Relaxed point defects in Ni9Tc33Pd22 (P-6m2)

Each is one defect in a periodic cell, named by the atoms that it adds and removes. Nearby atoms may have rearranged, and its site needn't be the most stable one. Unless it was free, the lattice is the bulk crystal's, which may come from another functional.

One Ni vacancy (Ni26Pd66Tc99, net moment 4.8 μB), relaxed in r2SCAN:
191
Lattice="-8.093 -4.6725 0 8.093 -4.6725 0 0 0 35.1247" pbc="T T T"
Tc 2.698 -6.254 0.021
Ni -5.395 -6.228 0.005
Tc -2.697 -6.233 -0.002
Ni 0.002 -6.231 0.005
Tc -6.723 -3.882 0.021
Tc -4.067 -3.882 0.021
Tc -1.346 -3.893 -0.002
Tc 1.347 -3.891 -0.002
Tc 4.048 -3.891 -0.002
Tc 6.741 -3.893 -0.002
Ni -2.699 -1.559 0.005
Tc -0.001 -1.56 -0.002
Tc -0.003 -7.792 2.126
Tc -4.041 -5.451 2.126
Tc -1.364 -5.442 2.126
Tc 1.352 -5.447 2.126
Tc 4.044 -5.447 2.126
Tc -2.695 -3.12 2.126
Ni 0 -3.115 2.132
Tc 2.698 -3.133 2.126
Ni 5.395 -3.115 2.132
Tc -1.333 -0.77 2.126
Tc 1.343 -0.779 2.126
Ni -5.395 -6.227 4.244
Ni 0.003 -6.232 4.244
Ni -2.7 -1.559 4.244
Tc 2.698 -6.252 4.252
Tc -2.696 -6.232 4.273
Tc -6.725 -3.883 4.252
Tc -4.066 -3.883 4.252
Tc -1.346 -3.894 4.273
Tc 1.348 -3.891 4.273
Tc 4.047 -3.891 4.273
Tc 6.742 -3.894 4.273
Tc -0.002 -1.559 4.273
Tc 0.006 -7.797 6.363
Tc 1.36 -5.452 6.363
Tc 4.036 -5.452 6.363
Tc -6.749 -5.442 6.363
Tc -4.042 -5.442 6.363
Tc -1.354 -5.448 6.369
Ni -5.395 -3.115 6.41
Tc -2.703 -3.124 6.363
Ni 0 -3.115 6.407
Tc 2.698 -3.121 6.369
Ni 5.395 -3.115 6.407
Tc -1.344 -0.776 6.369
Tc -1.321 -8.581 8.529
Ni -5.395 -6.229 8.533
Tc -2.699 -6.198 8.529
Ni 0.001 -6.23 8.533
Tc 2.698 -6.199 8.53
Tc -6.771 -3.909 8.53
Tc -4.019 -3.909 8.53
Tc -1.377 -3.909 8.529
Tc 1.376 -3.911 8.529
Tc 4.019 -3.911 8.529
Ni -2.699 -1.558 8.533
Tc 0.001 -1.526 8.529
Tc 0 -7.798 10.625
Tc -4.037 -5.446 10.625
Tc -1.357 -5.446 10.626
Tc 1.358 -5.446 10.625
Tc 4.037 -5.446 10.625
Tc -2.697 -3.126 10.625
Tc 2.698 -3.125 10.626
Tc -1.34 -0.774 10.626
Tc 1.339 -0.774 10.625
Pd -5.395 -3.115 10.664
Pd 0 -3.115 10.66
Pd 5.395 -3.115 10.66
Pd -2.698 -6.217 12.907
Pd 0 -6.23 12.863
Pd 2.698 -6.217 12.908
Pd -6.756 -3.9 12.908
Pd -4.035 -3.9 12.908
Pd -1.36 -3.9 12.907
Pd 1.36 -3.9 12.907
Pd 4.035 -3.9 12.907
Pd 6.755 -3.9 12.907
Pd -2.697 -1.557 12.863
Pd 2.698 -1.558 12.863
Pd 0 -1.545 12.907
Pd -1.348 -7.008 15.226
Pd 1.347 -7.008 15.226
Pd -5.395 -4.674 15.226
Pd -2.698 -4.672 15.234
Pd 0 -4.674 15.226
Pd 2.698 -4.673 15.234
Pd 5.395 -4.674 15.226
Pd -4.045 -2.335 15.226
Pd -1.35 -2.336 15.226
Pd 1.35 -2.335 15.226
Pd 4.045 -2.335 15.226
Pd 0 0 15.234
Pd 0 -7.789 17.561
Pd -4.046 -5.451 17.561
Pd -1.35 -5.451 17.561
Pd 1.35 -5.451 17.561
Pd 4.046 -5.451 17.561
Pd -5.395 -3.115 17.561
Pd -2.698 -3.116 17.561
Pd 0 -3.115 17.561
Pd 2.698 -3.116 17.561
Pd 5.395 -3.115 17.561
Pd -1.348 -0.778 17.561
Pd 1.348 -0.778 17.561
Pd -1.348 -7.008 19.896
Pd 1.347 -7.008 19.897
Pd -5.395 -4.674 19.897
Pd -2.698 -4.672 19.888
Pd 0 -4.674 19.896
Pd 2.698 -4.672 19.888
Pd 5.395 -4.674 19.896
Pd -4.045 -2.335 19.897
Pd -1.35 -2.335 19.896
Pd 1.35 -2.336 19.896
Pd 4.045 -2.336 19.896
Pd 0 0 19.888
Pd -2.698 -6.217 22.215
Pd 2.698 -6.217 22.215
Pd -6.755 -3.9 22.215
Pd -4.035 -3.9 22.215
Pd -1.36 -3.9 22.215
Pd 1.36 -3.9 22.215
Pd 4.035 -3.9 22.215
Pd 6.755 -3.9 22.215
Pd 0 -1.545 22.215
Pd 0 -6.23 22.259
Pd -2.698 -1.558 22.259
Pd 2.698 -1.557 22.259
Tc 0 -7.799 24.496
Tc -4.037 -5.446 24.496
Tc -1.359 -5.446 24.495
Tc 1.359 -5.445 24.496
Tc 4.037 -5.445 24.496
Pd -5.395 -3.115 24.463
Tc -2.698 -3.126 24.496
Pd 0 -3.115 24.462
Tc 2.698 -3.126 24.495
Pd 5.395 -3.115 24.462
Tc -1.339 -0.773 24.495
Tc 1.339 -0.773 24.496
Tc -2.697 -6.198 26.594
Ni 0 -6.23 26.584
Tc 2.698 -6.197 26.593
Tc -6.773 -3.91 26.593
Tc -4.018 -3.91 26.593
Tc -1.376 -3.91 26.594
Tc 1.377 -3.909 26.594
Tc 4.019 -3.909 26.594
Tc 6.772 -3.91 26.594
Ni -2.698 -1.558 26.584
Ni 2.698 -1.557 26.584
Tc -0.001 -1.526 26.594
Ni -5.395 -3.115 28.719
Ni 0 -3.115 28.722
Ni 5.395 -3.115 28.722
Tc 0 -7.795 28.757
Tc -4.04 -5.447 28.757
Tc -1.356 -5.447 28.756
Tc 1.356 -5.447 28.757
Tc 4.04 -5.447 28.757
Tc -2.698 -3.123 28.757
Tc 2.698 -3.123 28.756
Tc -1.342 -0.775 28.756
Tc 1.342 -0.775 28.757
Tc -1.343 -8.568 30.859
Tc -2.699 -6.224 30.859
Ni 0 -6.23 30.886
Tc 2.698 -6.226 30.858
Tc -6.748 -3.896 30.858
Tc -4.043 -3.896 30.858
Tc -1.355 -3.896 30.859
Tc 1.353 -3.898 30.859
Tc 4.042 -3.898 30.859
Ni -2.698 -1.558 30.886
Tc 0.001 -1.552 30.859
Ni 2.698 -1.557 30.886
Tc 0.006 -7.799 33.01
Tc 1.362 -5.45 33.01
Tc 4.034 -5.45 33.01
Tc -6.751 -5.441 33.01
Tc -4.039 -5.441 33.01
Tc -1.357 -5.447 33.004
Ni -5.395 -3.115 32.99
Tc -2.703 -3.126 33.01
Ni 0 -3.115 32.993
Tc 2.698 -3.124 33.004
Ni 5.395 -3.115 32.993
Tc -1.341 -0.774 33.004
